Relaxed surfaces of EuCuSb (P63/mmc)

Miller indices refer to the conventional cell with roughly a = 4.5 Å, c = 8.5 Å. A slab's termination, or an adsorbate's site, needn't be the most stable one. Unless it was free, the lattice is the bulk crystal's, which may come from another functional.

A (10-12) slab (8 Cu, 8 Eu and 8 Sb atoms, net moment 56.1 μB), relaxed in r2SCAN+rVV10:
24
Lattice="4.4476 0 0 0 11.4352 0 0 0 24.9486" pbc="T T F"
Sb 0 6.425 7.735
Cu 2.224 0.818 8.108
Eu 2.224 8.743 8.129
Eu 0 3.168 8.299
Sb 0 11.237 8.521
Cu 2.224 5.565 8.707
Cu 0 9.55 10.493
Sb 2.224 3.807 10.632
Eu 0 6.259 10.998
Eu 2.224 0.518 11.075
Sb 2.224 8.706 11.486
Cu 0 2.953 11.596
Cu 2.224 6.944 13.352
Sb 0 1.19 13.462
Eu 0 9.379 13.873
Eu 2.224 3.638 13.95
Sb 0 6.09 14.316
Cu 2.224 0.346 14.455
Cu 0 4.332 16.241
Sb 2.224 10.095 16.428
Eu 2.224 6.729 16.65
Eu 0 1.154 16.82
Cu 0 9.079 16.841
Sb 2.224 3.471 17.213

A (11-24) slab (14 Cu, 14 Eu and 14 Sb atoms, net moment 98 μB), relaxed in r2SCAN+rVV10:
42
Lattice="7.7034 0 0 0 12.2697 0 0 0 24.6502" pbc="T T F"
Sb 6.358 6.032 7.606
Sb 1.346 12.167 7.606
Eu 0.078 2.914 7.802
Eu 7.626 9.049 7.802
Cu 1.086 5.907 8.09
Cu 6.617 12.042 8.09
Eu 3.838 1.249 9.235
Sb 2.675 4.339 9.223
Cu 5.234 4.384 9.223
Eu 3.865 7.384 9.235
Cu 2.47 10.519 9.223
Sb 5.028 10.474 9.223
Sb 6.434 2.733 10.776
Cu 1.318 2.776 10.79
Eu 7.672 5.813 10.812
Sb 1.27 8.868 10.776
Cu 6.386 8.911 10.79
Eu 0.031 11.948 10.812
Sb 2.602 1.141 12.325
Cu 5.159 1.141 12.325
Eu 3.852 4.209 12.325
Cu 2.545 7.276 12.325
Sb 5.101 7.276 12.325
Eu 3.852 10.344 12.325
Eu 0.031 2.604 13.838
Eu 7.672 8.739 13.838
Cu 6.386 5.641 13.861
Sb 1.27 5.685 13.874
Cu 1.318 11.776 13.861
Sb 6.434 11.82 13.874
Eu 3.838 1.034 15.415
Cu 2.47 4.034 15.427
Sb 5.028 4.079 15.427
Eu 3.865 7.169 15.415
Sb 2.675 10.213 15.427
Cu 5.234 10.168 15.427
Cu 6.617 2.511 16.56
Cu 1.086 8.646 16.56
Eu 7.626 5.503 16.848
Eu 0.078 11.638 16.848
Sb 1.346 2.385 17.044
Sb 6.358 8.52 17.044

A (10-10) slab (6 Cu, 6 Eu and 6 Sb atoms, net moment 42 μB), relaxed in r2SCAN+rVV10:
18
Lattice="4.4476 0 0 0 8.4511 0 0 0 28.2991" pbc="T T F"
Cu 2.224 2.113 8.067
Sb 0 2.113 8.989
Eu 2.224 0.028 10.376
Eu 2.224 4.198 10.376
Sb 0 6.338 11.499
Cu 0 2.113 11.576
Cu 2.224 6.338 12.84
Sb 2.224 2.113 12.889
Eu 0 0 14.15
Eu 0 4.226 14.15
Sb 2.224 6.338 15.41
Cu 2.224 2.113 15.46
Cu 0 6.338 16.724
Sb 0 2.113 16.8
Eu 2.224 4.253 17.923
Eu 2.224 8.423 17.923
Sb 0 6.338 19.31
Cu 2.224 6.338 20.232

A (21-35) slab (20 Cu, 20 Eu and 20 Sb atoms, net moment 140 μB), relaxed in r2SCAN+rVV10 with the first 22 atoms held:
60
Lattice="11.4352 0 0 2.5947 11.4776 0 0 0 26.3987" pbc="T T F"
Sb 6.414 3.72 11.131
Cu 5.549 1.331 11.499
Eu 3.123 3.603 11.591
Cu 12.132 5.875 11.683
Sb 11.267 3.485 12.05
Eu 8.84 5.757 12.142
Sb 6.414 8.029 12.234
Cu 5.549 5.639 12.602
Eu 3.123 7.911 12.694
Cu 12.132 10.183 12.786
Sb 11.267 7.794 13.153
Eu 8.84 10.066 13.245
Sb 3.819 0.86 13.337
Cu 5.549 9.948 13.705
Eu 0.528 0.742 13.797
Cu 9.537 3.014 13.889
Sb 8.672 0.625 14.256
Eu 6.246 2.897 14.348
Sb 3.819 5.169 14.44
Cu 2.954 2.779 14.808
Eu 11.963 5.051 14.9
Cu 9.537 7.323 14.992
Sb 9.055 2.32 7.706
Eu 11.373 0.116 7.863
Eu 5.755 2.141 8.373
Cu 8.192 0.13 8.517
Sb 2.464 1.928 8.616
Cu 3.273 4.294 8.703
Eu 11.402 4.302 8.83
Sb 9.063 6.546 8.909
Cu 8.175 4.175 9.292
Eu 5.756 6.469 9.408
Cu 3.333 8.75 9.602
Sb 2.42 6.406 9.735
Eu 11.359 8.591 9.922
Sb 8.944 10.823 10.014
Cu 8.153 8.417 10.388
Eu 5.701 10.756 10.478
Cu 0.747 1.603 10.561
Sb 13.839 10.686 10.937
Eu 8.838 1.484 11.055
Sb 8.681 4.929 15.323
Eu 6.23 7.153 15.497
Sb 3.835 9.41 15.565
Cu 2.898 7.044 15.945
Eu 12.004 9.349 16.022
Cu 6.925 0.229 16.087
Sb 8.722 9.316 16.439
Eu 3.698 0.04 16.594
Cu 2.932 11.451 16.669
Sb 1.246 2.281 16.751
Eu 9.307 2.221 17.057
Cu 6.972 4.455 17.195
Sb 6.002 2.101 17.527
Eu 3.723 4.446 17.738
Cu 11.902 4.401 17.76
Sb 12.604 6.759 17.83
Cu 7.014 8.409 18.021
Eu 9.371 6.534 18.119
Sb 6.137 6.246 18.8

A (10-13) slab (20 Cu, 20 Eu and 20 Sb atoms, net moment 140.1 μB), relaxed in r2SCAN+rVV10:
60
Lattice="8.8952 0 0 2.2238 14.3158 0 0 0 26.829" pbc="T T F"
Eu 8.897 0.564 7.883
Cu 8.895 3.523 8.602
Sb 2.331 2.484 8.709
Sb 6.562 2.48 8.708
Eu 2.08 5.795 8.916
Eu 6.818 5.771 8.932
Cu 4.444 3.908 9.044
Sb 6.676 8.985 9.039
Sb 2.226 9.044 9.128
Cu 4.45 7.923 9.802
Cu 8.897 7.972 9.898
Eu 4.491 11.156 9.925
Eu 8.855 11.166 9.922
Cu 2.246 0.317 10.162
Cu 6.65 0.312 10.16
Sb 2.226 13.486 10.786
Sb 6.671 13.5 10.875
Sb 4.447 5.692 11.179
Eu 8.889 2.468 11.3
Eu 4.454 2.346 11.365
Sb 8.903 5.813 11.424
Cu 2.241 4.752 12.133
Cu 6.659 4.766 12.148
Eu 6.643 8.088 12.209
Cu 2.224 11.36 12.244
Eu 2.255 8.07 12.269
Cu 6.673 11.418 12.355
Sb 4.45 10.396 13.14
Sb 8.894 10.383 13.127
Eu 4.448 13.701 13.414
Eu 8.895 13.701 13.414
Sb 2.221 2.69 13.689
Sb 6.673 2.704 13.702
Cu 8.893 1.669 14.474
Cu 4.448 1.727 14.585
Eu 4.417 5.017 14.56
Eu 8.923 4.999 14.62
Cu 4.43 8.335 14.696
Cu 8.907 8.321 14.681
Sb 6.663 7.274 15.405
Eu 6.677 10.619 15.529
Eu 2.218 10.741 15.464
Sb 2.224 7.395 15.65
Sb 2.225 13.902 15.954
Sb 6.669 13.916 16.043
Cu 4.425 12.77 16.667
Cu 8.917 12.775 16.669
Eu 2.18 1.931 16.904
Eu 6.711 1.92 16.907
Cu 6.67 5.115 16.931
Cu 2.221 5.164 17.027
Sb 4.446 4.043 17.701
Sb 8.891 4.102 17.79
Cu 2.227 9.179 17.785
Eu 4.591 7.292 17.913
Eu 8.749 7.316 17.897
Sb 4.341 10.603 18.12
Sb 9.004 10.607 18.121
Cu 6.671 9.564 18.227
Eu 6.669 12.523 18.946

A (20-23) slab (14 Cu, 14 Eu and 14 Sb atoms, net moment 98.2 μB), relaxed in r2SCAN+rVV10 with the first 15 atoms held:
42
Lattice="4.4476 0 0 2.2238 20.4745 0 0 0 26.8539" pbc="T T F"
Sb 4.448 13.658 11.705
Eu 2.224 16.127 11.837
Sb 4.448 18.596 11.97
Cu 2.224 7.996 12.5
Eu 4.448 10.465 12.632
Cu 2.224 12.934 12.765
Sb 4.448 2.334 13.294
Eu 2.224 4.803 13.427
Sb 4.448 7.272 13.559
Cu 4.448 17.146 14.089
Eu 2.224 19.615 14.222
Cu 2.224 1.609 14.354
Sb 2.224 11.484 14.884
Eu 4.448 13.953 15.017
Sb 2.224 16.422 15.149
Cu 2.224 0.888 8.027
Sb 2.224 15.834 8.54
Eu 4.448 18.188 8.627
Sb 4.448 0.197 8.722
Eu 2.224 12.687 9.497
Cu 4.448 15.129 9.593
Cu 4.448 10.323 9.674
Sb 2.224 4.59 10.156
Eu 4.448 6.899 10.215
Sb 2.224 9.394 10.277
Cu 2.224 19.299 10.875
Eu 2.224 1.395 10.99
Cu 4.448 3.865 11.207
Cu 4.448 5.798 15.672
Eu 2.224 8.313 15.804
Cu 4.448 10.829 15.989
Eu 4.448 2.594 16.533
Sb 2.224 0.188 16.6
Sb 2.224 5.033 16.817
Cu 2.224 19.709 17.208
Cu 2.224 14.96 17.265
Eu 4.448 17.382 17.366
Sb 4.448 9.494 18.192
Eu 2.224 11.935 18.217
Sb 4.448 14.237 18.317
Eu 4.448 6.357 18.796
Cu 2.224 8.541 18.841

A (20-25) slab (18 Cu, 18 Eu and 18 Sb atoms, net moment 126.3 μB), relaxed in r2SCAN+rVV10 with the first 21 atoms held:
54
Lattice="4.4476 0 0 2.2238 25.6238 0 0 0 27.1049" pbc="T T F"
Cu 4.448 8.898 11.541
Eu 4.448 5.575 11.647
Cu 4.448 2.251 11.753
Sb 2.224 14.58 12.176
Eu 2.224 11.257 12.282
Sb 2.224 7.933 12.388
Cu 4.448 20.263 12.811
Eu 4.448 16.939 12.917
Cu 4.448 13.615 13.023
Sb 4.448 0.321 13.447
Eu 2.224 22.621 13.552
Sb 2.224 19.298 13.658
Cu 2.224 6.003 14.082
Eu 2.224 2.68 14.188
Cu 4.448 24.98 14.293
Sb 4.448 11.685 14.717
Eu 4.448 8.362 14.823
Sb 4.448 5.038 14.929
Cu 2.224 17.368 15.352
Eu 2.224 14.044 15.458
Cu 2.224 10.721 15.564
Eu 4.448 22.788 7.963
Cu 2.224 0.568 8.131
Sb 4.448 6.155 8.409
Sb 2.224 25.085 8.411
Eu 4.448 2.862 8.525
Eu 2.224 8.391 9.069
Cu 2.224 5.183 9.252
Cu 2.224 11.858 9.373
Sb 4.448 17.51 9.64
Sb 4.448 10.805 9.73
Eu 4.448 14.196 9.796
Cu 2.224 23.052 10.128
Eu 2.224 19.741 10.34
Cu 2.224 16.54 10.485
Sb 2.224 3.197 10.918
Eu 4.448 25.492 11.042
Sb 4.448 22.191 11.125
Sb 4.448 23.059 16.021
Sb 4.448 16.379 16.136
Eu 4.448 19.76 16.094
Cu 4.448 3.062 16.593
Cu 2.224 22.061 16.843
Eu 2.224 25.459 16.782
Eu 2.224 5.416 17.307
Sb 2.224 2.1 17.429
Sb 2.224 8.82 17.377
Cu 4.448 7.768 17.728
Cu 4.448 14.458 17.861
Eu 4.448 11.245 18.045
Eu 2.224 16.802 18.502
Sb 2.224 20.056 18.477
Sb 2.224 13.495 18.703
Cu 4.448 19.343 19.124

A (21-30) slab (16 Cu, 16 Eu and 16 Sb atoms, net moment 112 μB), relaxed in r2SCAN+rVV10:
48
Lattice="8.4511 0 0 0 11.7672 0 0 0 27.5918" pbc="T T F"
Sb 2.113 6.532 8.092
Cu 2.113 8.991 8.07
Eu 0.044 4.17 8.811
Eu 4.181 4.17 8.811
Sb 6.338 1.787 9.054
Cu 2.113 1.667 9.437
Sb 2.113 10.949 9.571
Cu 6.338 11.204 9.876
Eu 0.041 8.36 10.159
Eu 4.184 8.36 10.159
Cu 2.113 5.942 10.614
Sb 6.338 5.885 10.552
Cu 6.338 3.335 11.135
Sb 2.113 3.439 11.215
Eu 4.244 0.856 11.567
Eu 8.432 0.856 11.567
Cu 2.113 10.112 12.017
Sb 6.338 10.014 12.088
Cu 6.338 7.505 12.56
Sb 2.113 7.574 12.59
Eu 4.268 5.054 13.075
Eu 8.409 5.054 13.075
Cu 2.113 2.518 13.612
Sb 6.338 2.525 13.587
Cu 6.338 0.003 13.98
Sb 2.113 11.764 14.005
Eu 0.042 9.235 14.516
Eu 4.183 9.235 14.516
Sb 6.338 6.714 15.002
Cu 2.113 6.784 15.031
Sb 2.113 4.274 15.504
Cu 6.338 4.176 15.574
Eu 0.019 1.666 16.025
Eu 4.207 1.666 16.025
Sb 6.338 10.85 16.377
Cu 2.113 10.954 16.457
Cu 6.338 8.347 16.978
Sb 2.113 8.403 17.04
Eu 4.267 5.929 17.433
Eu 8.41 5.929 17.433
Cu 2.113 3.084 17.716
Sb 6.338 3.34 18.021
Cu 6.338 0.855 18.155
Sb 2.113 0.734 18.538
Eu 4.27 10.118 18.781
Eu 8.407 10.118 18.781
Cu 6.338 5.297 19.522
Sb 6.338 7.757 19.5

A (0001) slab (8 Cu, 8 Eu and 8 Sb atoms, net moment 56.1 μB), relaxed in r2SCAN+rVV10:
24
Lattice="4.4476 0 0 0 7.7034 0 0 0 32.3622" pbc="T T F"
Eu 0 7.596 8.011
Sb 2.224 1.32 9.758
Cu 0 2.567 9.85
Sb 0 5.104 9.909
Cu 2.224 6.409 9.938
Eu 2.224 3.843 11.923
Eu 0 0.012 11.951
Cu 0 5.136 14.047
Cu 2.224 1.284 14.063
Sb 0 2.566 14.073
Sb 2.224 6.423 14.072
Eu 2.224 3.856 16.173
Eu 0 7.699 16.19
Sb 2.224 1.286 18.289
Cu 0 2.568 18.299
Sb 0 5.133 18.29
Cu 2.224 6.419 18.315
Eu 0 0.009 20.44
Eu 2.224 3.84 20.411
Cu 0 5.146 22.425
Cu 2.224 1.285 22.512
Sb 2.224 6.451 22.454
Sb 0 2.532 22.604
Eu 2.224 3.959 24.351

A (31-41) slab (20 Cu, 20 Eu and 20 Sb atoms, net moment 140 μB), relaxed in r2SCAN+rVV10 with the first 25 atoms held:
60
Lattice="9.55 0 0 2.3004 14.3037 0 0 0 27.2949" pbc="T T F"
Eu 2.704 2.753 11.528
Sb 7.277 7.837 11.616
Cu 4.17 13.868 11.969
Eu 6.443 4.648 12.058
Cu 11.016 9.732 12.146
Sb 5.609 1.46 12.499
Eu 10.182 6.544 12.588
Sb 5.206 11.627 12.676
Cu 9.348 3.355 13.029
Eu 4.372 8.439 13.118
Cu 8.945 13.523 13.206
Sb 3.538 5.25 13.559
Eu 8.111 10.334 13.647
Sb 0.834 1.114 13.736
Cu 7.277 7.146 14.089
Eu 2.3 12.229 14.177
Cu 4.573 3.009 14.266
Sb 1.466 9.041 14.619
Eu 6.04 14.125 14.707
Sb 8.313 4.905 14.796
Cu 5.206 10.936 15.149
Eu 7.479 1.716 15.237
Cu 2.502 6.8 15.326
Sb 8.945 12.831 15.679
Eu 1.668 3.611 15.767
Cu 5.28 12.8 8.155
Sb 6.285 10.554 8.313
Eu 1.438 5.858 8.481
Cu 1.709 2.853 9.025
Sb 4.139 4.306 9.002
Eu 5.432 7.477 8.972
Sb 1.839 0.292 9.424
Eu 9.077 9.468 9.503
Cu 8.397 6.315 9.953
Eu 3.4 11.379 9.99
Cu 5.384 2.476 10.191
Sb 2.505 8.227 10.307
Sb 9.271 3.984 10.438
Eu 7.049 13.202 10.505
Cu 6.214 10.088 10.862
Eu 8.587 0.866 10.983
Cu 3.486 5.883 11.03
Sb 9.984 11.994 11.373
Sb 6.213 8.66 15.912
Cu 0.746 0.444 16.283
Eu 5.375 5.474 16.26
Cu 9.992 10.578 16.41
Sb 4.568 2.18 16.731
Eu 9.146 7.465 16.795
Sb 4.208 12.477 16.938
Cu 8.444 3.882 17.085
Eu 3.271 9.329 17.298
Cu 6.481 0.556 17.471
Eu 7.092 11.232 17.735
Sb 2.467 6.119 17.85
Cu 3.558 3.935 18.11
Sb 8.875 1.698 18.163
Eu 11.015 12.929 18.377
Sb 9.805 10.038 18.947
Cu 1.385 7.881 19.179

A (21-31) slab (16 Cu, 16 Eu and 16 Sb atoms, net moment 112 μB), relaxed in r2SCAN+rVV10 with the first 18 atoms held:
48
Lattice="9.55 0 0 4.3717 10.5666 0 0 0 26.8179" pbc="T T F"
Eu 8.514 0.428 11.317
Sb 12.052 7.778 11.436
Cu 3.538 5.478 11.914
Eu 2.704 2.261 12.034
Cu 6.241 9.611 12.154
Sb 7.277 7.31 12.632
Eu 6.443 4.093 12.751
Sb 5.609 0.877 12.871
Cu 11.016 9.143 13.349
Eu 10.182 5.926 13.469
Cu 9.348 2.709 13.588
Sb 0.834 0.409 14.067
Eu 4.372 7.759 14.186
Sb 3.538 4.542 14.306
Cu 4.573 2.241 14.784
Eu 8.111 9.591 14.903
Cu 7.277 6.374 15.023
Sb 8.313 4.074 15.501
Eu 3.641 1.767 7.939
Sb 8.368 6.733 8.194
Cu 7.418 9.011 8.218
Sb 6.537 0.547 8.398
Eu 7.541 3.633 8.546
Eu 11.165 5.494 9.23
Cu 11.895 9.004 9.256
Cu 10.483 2.355 9.405
Sb 6.093 10.519 9.697
Sb 4.552 4.138 9.916
Eu 5.475 7.283 9.897
Cu 5.611 1.799 10.47
Eu 9.149 9.174 10.584
Cu 8.296 5.998 10.673
Sb 9.326 3.688 11.235
Eu 7.513 0.889 15.444
Sb 11.013 8.19 15.775
Cu 2.508 5.856 16.255
Eu 1.63 2.58 16.463
Cu 5.126 10.002 16.505
Eu 5.349 4.525 16.997
Sb 6.296 7.706 16.964
Sb 4.605 1.218 17.168
Cu 10.899 10.112 17.641
Cu 8.349 2.803 17.654
Eu 9.17 6.345 17.68
Eu 3.531 8.003 18.424
Sb 8.884 0.529 18.45
Cu 3.579 2.871 18.706
Sb 2.362 5.028 18.709

A (10-14) slab (24 Cu, 24 Eu and 24 Sb atoms, net moment 168.2 μB), relaxed in r2SCAN+rVV10:
72
Lattice="8.8952 0 0 0 17.5725 0 0 0 26.5744" pbc="T T F"
Eu 0 0.245 7.899
Eu 0 9.076 7.931
Sb 0 12.19 8.377
Sb 4.448 12.202 8.542
Cu 4.448 3.264 8.686
Cu 0 3.334 8.777
Sb 2.236 2.183 8.888
Sb 6.659 2.183 8.888
Cu 2.232 11.009 9.031
Cu 6.664 11.009 9.031
Eu 2.244 14.158 9.568
Eu 6.651 14.158 9.568
Eu 2.221 5.357 9.685
Eu 6.674 5.357 9.685
Sb 2.251 8.631 10.125
Sb 6.644 8.631 10.125
Cu 2.236 17.503 10.178
Cu 6.659 17.503 10.178
Sb 0 16.337 10.749
Cu 4.448 7.513 10.818
Cu 0 7.55 10.804
Sb 4.448 16.372 10.769
Eu 4.448 2.005 11.448
Eu 0 10.821 11.376
Eu 4.448 10.782 11.36
Eu 0 2.027 11.49
Cu 4.448 14.034 11.878
Cu 0 14.057 11.954
Sb 0 5.308 12.113
Sb 4.448 5.284 12.106
Cu 2.219 4.174 12.742
Cu 6.676 4.174 12.742
Sb 2.226 12.988 12.675
Sb 6.669 12.988 12.675
Eu 2.225 7.441 13.287
Eu 6.67 7.441 13.287
Eu 2.267 16.228 13.287
Eu 6.628 16.228 13.287
Cu 2.219 10.709 13.833
Cu 6.676 10.709 13.833
Sb 2.226 1.895 13.899
Sb 6.669 1.895 13.899
Sb 0 9.575 14.462
Sb 4.448 9.598 14.469
Cu 0 0.826 14.621
Cu 4.448 0.849 14.697
Eu 0 12.856 15.085
Eu 4.448 12.877 15.127
Eu 0 4.061 15.198
Eu 4.448 4.101 15.214
Cu 0 7.333 15.771
Cu 4.448 7.37 15.756
Sb 0 16.118 15.825
Sb 4.448 16.084 15.805
Sb 2.251 6.251 16.45
Sb 6.644 6.251 16.45
Cu 2.236 14.952 16.396
Cu 6.659 14.952 16.396
Eu 2.221 9.525 16.89
Eu 6.674 9.525 16.89
Eu 2.244 0.725 17.007
Eu 6.651 0.725 17.007
Cu 2.232 3.874 17.544
Cu 6.664 3.874 17.544
Sb 2.236 12.699 17.686
Sb 6.659 12.699 17.686
Cu 0 11.549 17.797
Cu 4.448 11.618 17.888
Sb 4.448 2.681 18.032
Sb 0 2.693 18.198
Eu 0 5.807 18.643
Eu 0 14.638 18.676

A (11-25) slab (16 Cu, 16 Eu and 16 Sb atoms, net moment 112 μB), relaxed in r2SCAN+rVV10 with the first 18 atoms held:
48
Lattice="7.7034 0 0 3.8517 13.9661 0 0 0 25.8888" pbc="T T F"
Sb 1.284 4.622 11.094
Cu 6.42 4.622 11.094
Eu 7.703 7.671 11.431
Sb 6.42 10.72 11.767
Cu 8.987 10.72 11.767
Eu 7.703 13.769 12.103
Cu 2.568 2.851 12.44
Sb 5.136 2.851 12.44
Eu 3.852 5.9 12.776
Sb 2.568 8.949 13.113
Cu 5.136 8.949 13.113
Eu 3.852 11.998 13.449
Sb 1.284 1.081 13.785
Cu 6.42 1.081 13.785
Eu 7.703 4.13 14.122
Sb 6.42 7.179 14.458
Cu 8.987 7.179 14.458
Eu 7.703 10.228 14.795
Sb 6.315 2.302 7.799
Cu 0.985 1.676 7.94
Eu 7.627 5.145 8.148
Sb 9.052 8.238 8.293
Cu 6.615 8.045 8.739
Eu 7.83 11.21 8.811
Sb 2.663 0.227 9.049
Cu 5.23 0.356 9.078
Eu 3.814 3.267 9.397
Cu 2.475 6.424 9.72
Sb 5.028 6.389 9.745
Eu 3.825 9.423 10.072
Cu 5.167 12.499 10.405
Sb 10.31 12.497 10.434
Eu 7.711 1.548 10.712
Cu 6.386 13.323 15.236
Sb 8.967 13.313 15.176
Eu 3.846 2.418 15.523
Cu 5.206 5.383 15.845
Sb 2.642 5.443 15.851
Eu 3.833 8.491 16.17
Cu 10.176 11.471 16.507
Sb 5.018 11.558 16.585
Eu 7.699 0.704 16.719
Cu 1.108 3.735 16.88
Sb 6.346 3.584 17.287
Eu 7.729 6.679 17.41
Cu 6.555 9.734 17.445
Sb 9.027 9.641 17.925
Eu 7.671 12.575 18.031

A (31-40) slab (20 Cu, 20 Eu and 20 Sb atoms, net moment 140 μB), relaxed in r2SCAN+rVV10:
60
Lattice="8.4511 0 0 0 16.036 0 0 0 27.9232" pbc="T T F"
Cu 2.113 13.291 8.08
Sb 2.113 10.86 8.338
Cu 2.113 1.767 9.146
Eu 0.034 8.611 9.286
Eu 4.192 8.611 9.286
Sb 2.113 15.375 9.385
Sb 6.338 6.257 9.741
Cu 2.113 6.197 10.136
Eu 0.053 12.875 10.255
Eu 4.172 12.875 10.255
Sb 2.113 3.757 10.558
Cu 6.338 4.003 10.783
Cu 2.113 10.54 10.912
Sb 6.338 10.479 10.87
Eu 0.021 1.214 11.306
Eu 4.205 1.214 11.306
Cu 6.338 7.999 11.671
Sb 2.113 8.111 11.734
Cu 2.113 14.803 11.916
Sb 6.338 14.786 11.879
Eu 4.258 5.582 12.334
Eu 8.419 5.582 12.334
Sb 2.113 12.337 12.739
Cu 6.338 12.33 12.681
Sb 6.338 3.026 13.091
Cu 2.113 3.098 13.053
Eu 4.243 9.884 13.464
Eu 8.433 9.884 13.464
Sb 2.113 0.608 13.744
Cu 6.338 0.554 13.717
Sb 6.338 7.41 14.179
Cu 2.113 7.464 14.207
Eu 0.018 14.17 14.459
Eu 4.208 14.17 14.459
Sb 2.113 4.992 14.832
Cu 6.338 4.92 14.87
Cu 2.113 11.724 15.242
Sb 6.338 11.717 15.184
Eu 0.033 2.436 15.589
Eu 4.193 2.436 15.589
Sb 2.113 9.268 16.044
Cu 6.338 9.251 16.007
Sb 6.338 15.943 16.189
Cu 2.113 0.019 16.253
Eu 4.246 6.804 16.617
Eu 8.43 6.804 16.617
Cu 6.338 13.514 17.011
Cu 2.113 4.015 17.14
Sb 2.113 13.575 17.053
Sb 6.338 4.261 17.365
Eu 4.279 11.179 17.669
Eu 8.398 11.179 17.669
Cu 6.338 1.821 17.787
Sb 2.113 1.761 18.183
Sb 6.338 8.678 18.538
Eu 4.259 15.443 18.637
Eu 8.417 15.443 18.637
Cu 6.338 6.251 18.777
Sb 6.338 13.194 19.586
Cu 6.338 10.763 19.843

A (20-25) slab (18 Cu, 18 Eu and 18 Sb atoms, net moment 126.4 μB), relaxed in r2SCAN+rVV10 with the first 21 atoms held:
54
Lattice="4.4476 0 0 2.2238 25.6238 0 0 0 27.1049" pbc="T T F"
Sb 4.448 11.685 11.541
Eu 4.448 8.362 11.647
Sb 4.448 5.038 11.753
Cu 2.224 17.368 12.176
Eu 2.224 14.044 12.282
Cu 2.224 10.721 12.388
Sb 4.448 23.05 12.811
Eu 4.448 19.726 12.917
Sb 4.448 16.403 13.023
Cu 4.448 3.108 13.447
Eu 2.224 25.409 13.552
Cu 2.224 22.085 13.658
Sb 2.224 8.791 14.082
Eu 2.224 5.467 14.188
Sb 2.224 2.143 14.293
Cu 4.448 14.473 14.717
Eu 4.448 11.149 14.823
Cu 4.448 7.826 14.929
Sb 2.224 20.155 15.352
Eu 2.224 16.831 15.458
Sb 2.224 13.508 15.564
Sb 2.224 3.301 7.754
Eu 2.224 0.141 7.957
Eu 4.448 5.543 8.445
Cu 4.448 2.31 8.611
Cu 4.448 8.995 8.744
Sb 2.224 14.594 9.018
Sb 2.224 7.93 9.078
Eu 2.224 11.306 9.159
Eu 4.448 16.822 9.698
Cu 4.448 13.639 9.862
Cu 4.448 20.253 9.908
Sb 4.448 0.256 10.244
Sb 2.224 19.221 10.335
Eu 2.224 22.51 10.407
Cu 2.224 6.019 10.86
Eu 2.224 2.689 11.011
Cu 4.448 24.883 11.037
Cu 2.224 0.202 15.991
Eu 4.448 22.657 16.034
Eu 4.448 2.562 16.7
Sb 4.448 5.924 16.732
Cu 4.448 19.674 16.71
Sb 2.224 24.887 16.871
Cu 2.224 4.868 17.102
Cu 2.224 11.525 17.225
Eu 2.224 8.325 17.406
Eu 4.448 13.841 17.948
Sb 4.448 17.174 17.929
Sb 4.448 10.553 18.061
Cu 2.224 22.703 18.298
Cu 2.224 16.145 18.368
Eu 2.224 19.428 18.786
Sb 4.448 21.558 18.937

A (11-26) slab (18 Cu, 18 Eu and 18 Sb atoms, net moment 126 μB), relaxed in r2SCAN+rVV10:
54
Lattice="7.7034 0 0 0 15.794 0 0 0 26.1692" pbc="T T F"
Sb 6.319 1.783 7.83
Cu 0.977 1.11 7.887
Eu 7.629 4.604 8.395
Eu 3.947 12.491 8.482
Sb 1.338 7.639 8.833
Sb 2.666 15.369 8.846
Cu 5.243 15.493 8.896
Cu 6.576 7.45 9.223
Eu 3.799 2.589 9.481
Eu 7.691 10.445 9.652
Sb 6.495 13.525 10.045
Cu 2.478 5.691 10.063
Sb 5.033 5.657 10.085
Cu 1.346 13.542 10.082
Eu 0.005 0.745 10.646
Eu 3.854 8.622 10.677
Cu 6.386 3.715 11.153
Cu 5.171 11.635 11.242
Sb 1.271 3.785 11.285
Sb 2.587 11.64 11.298
Eu 3.888 14.688 11.847
Eu 0.006 6.766 11.929
Cu 2.561 1.896 12.445
Sb 5.119 1.907 12.486
Cu 1.284 9.782 12.527
Sb 6.409 9.802 12.562
Eu 3.852 4.904 13.085
Eu 0 12.801 13.085
Sb 1.295 0.007 13.607
Cu 6.42 0.027 13.642
Sb 2.585 7.902 13.684
Cu 5.142 7.913 13.724
Eu 7.697 3.043 14.24
Eu 3.815 10.915 14.322
Sb 6.432 6.023 14.884
Cu 2.532 13.968 14.927
Sb 5.116 13.963 14.871
Cu 1.318 6.094 15.016
Eu 3.849 1.186 15.492
Eu 7.699 9.064 15.523
Cu 5.225 4.118 16.106
Sb 2.67 4.151 16.084
Sb 1.209 12.078 16.125
Cu 6.357 12.061 16.087
Eu 0.013 15.158 16.517
Eu 3.904 7.22 16.688
Cu 1.128 2.358 16.947
Sb 6.365 2.17 17.336
Cu 2.46 10.109 17.273
Sb 5.037 10.234 17.323
Eu 3.757 13.112 17.688
Eu 0.074 5.205 17.774
Sb 1.385 8.026 18.339
Cu 6.727 8.699 18.282

A (10-13) slab (10 Cu, 10 Eu and 10 Sb atoms, net moment 70.2 μB), relaxed in r2SCAN+rVV10 with the first 10 atoms held:
30
Lattice="4.4476 0 0 2.2238 14.3158 0 0 0 26.6395" pbc="T T F"
Sb 4.448 5.814 11.33
Cu 2.224 4.778 12.088
Eu 2.224 8.098 12.278
Cu 2.224 11.418 12.467
Sb 4.448 10.381 13.225
Eu 4.448 13.701 13.414
Sb 2.224 2.705 13.604
Cu 4.448 1.669 14.362
Eu 4.448 4.989 14.551
Cu 4.448 8.309 14.741
Eu 4.448 0.064 7.868
Cu 4.448 3.443 8.345
Sb 2.224 2.31 8.516
Eu 2.224 5.688 8.92
Sb 2.224 8.983 9.074
Cu 4.448 7.936 9.834
Cu 2.224 0.135 10.049
Eu 4.448 11.138 9.963
Sb 2.224 13.498 10.963
Eu 4.448 2.479 11.175
Sb 2.224 7.254 15.438
Eu 2.224 10.627 15.695
Sb 2.224 13.924 15.918
Cu 4.448 12.856 16.647
Eu 2.224 1.935 16.887
Cu 2.224 5.173 16.974
Sb 4.448 4.141 17.728
Eu 4.448 7.456 17.832
Sb 4.448 10.704 18.088
Cu 2.224 9.956 18.687
